Relaxed point defects in Ni2TiO4 (P4322)

Each is one defect in a periodic cell, named by the atoms that it adds and removes. Nearby atoms may have rearranged, and its site needn't be the most stable one. Unless it was free, the lattice is the bulk crystal's, which may come from another functional.

One O vacancy (Ni32O63Ti16), relaxed in r2SCAN:
111
Lattice="-11.7662 0 0 0 -11.7662 0 5.8831 5.8831 8.419" pbc="T T T"
O -10.298 -11.639 0.039
Ni -5.93 -10.262 0.029
Ni -0.052 -10.296 0.003
Ni -5.942 -4.39 0.041
Ni -0.068 -4.376 0.014
O -4.418 -11.605 0.09
O -10.287 -8.888 0.1
O -4.388 -8.872 0.113
O -10.321 -5.715 0.081
O -4.43 -5.736 0.115
Ti -2.989 -4.513 0.107
O -10.297 -2.984 0.1
O -4.384 -3.004 0.13
Ni -7.309 -1.501 1.045
Ni -1.403 -1.525 1.023
Ni -7.29 -7.388 1.053
Ni -1.423 -7.391 1.065
O -8.907 -10.164 1.921
O -3.012 -10.16 1.92
O -8.913 -4.282 1.929
Ti 1.372 -8.82 2.049
O -3.001 -4.297 1.981
O -5.774 -10.194 2.087
O 0.094 -10.208 2.075
Ti -4.501 -8.778 2.074
Ni -10.283 -5.819 2.117
O -5.775 -4.304 2.096
O 0.089 -4.299 2.068
Ti -4.524 -2.863 2.099
Ti 1.384 -2.902 2.062
Ni -10.266 0.047 2.098
Ni -4.372 0.068 2.127
O -8.875 -7.36 2.206
O -5.731 -7.354 2.208
O -3.004 -7.362 2.236
O 0.166 -7.352 2.202
Ni -4.407 -5.837 2.17
O -8.872 -1.486 2.208
O -2.978 -1.489 2.204
O 0.158 -1.456 2.185
O -5.729 -1.439 2.198
Ni -7.388 1.422 3.144
Ni -7.397 -4.457 3.155
Ni -1.473 -4.474 3.207
Ni -1.519 1.431 3.164
O 1.619 -8.743 4.041
O 1.615 -2.859 4.034
O -4.266 -2.841 4.037
O -4.304 -8.74 4.07
Ti -8.811 -7.242 4.128
Ni 0.058 -7.377 4.242
Ti -2.934 -7.281 4.215
O -4.352 -5.993 4.226
O 1.58 -5.96 4.186
Ni -5.808 -1.476 4.246
Ni 0.074 -1.486 4.228
Ti -8.776 -1.382 4.168
Ti -2.87 -1.369 4.166
O -4.277 -0.087 4.172
O 1.593 -0.095 4.152
Ni -5.854 -7.359 4.302
O -1.467 -6.052 4.319
O -7.33 -6.042 4.297
O -7.35 -2.882 4.313
O -1.466 -2.869 4.32
O -7.325 -0.143 4.306
O -1.428 -0.138 4.303
O -7.34 3.011 4.334
O -1.493 3.001 4.337
Ni 1.316 1.49 5.222
Ni -4.451 -4.354 5.261
Ni 1.422 -4.353 5.275
Ni -4.478 1.505 5.273
O -2.853 -1.593 6.14
O 3.039 -1.605 6.135
O 3.06 4.286 6.142
Ti 4.228 2.719 6.224
O -2.869 4.305 6.188
Ni -7.324 -6.001 6.287
Ti -7.262 -3.005 6.274
Ti -1.369 -2.953 6.298
O -5.971 -1.582 6.291
O -0.076 -1.557 6.292
Ni 4.405 -0.074 6.34
Ni -1.49 -0.048 6.343
Ti -1.394 2.941 6.297
O -0.074 4.315 6.3
Ni -1.482 -5.933 6.351
O -6.035 -4.464 6.384
O -2.873 -4.385 6.415
O -0.151 -4.414 6.407
O 3.003 -4.385 6.425
O 2.913 1.429 6.39
O -6.062 1.531 6.405
O -2.89 1.495 6.423
O -0.171 1.467 6.434
Ni -4.363 -1.418 7.371
Ni 1.536 -1.415 7.371
Ni -4.409 4.439 7.355
Ni 1.533 4.467 7.389
O -1.597 -3.009 8.249
O 4.3 -3.024 8.249
O 4.253 2.855 8.197
O 4.324 -5.816 8.341
O -1.605 2.862 8.263
O -1.556 -5.774 8.396
Ti -2.974 -4.517 8.359
Ti 2.929 -4.507 8.378
O -1.585 0.097 8.395
O 4.293 0.096 8.374
Ti -2.977 1.388 8.373
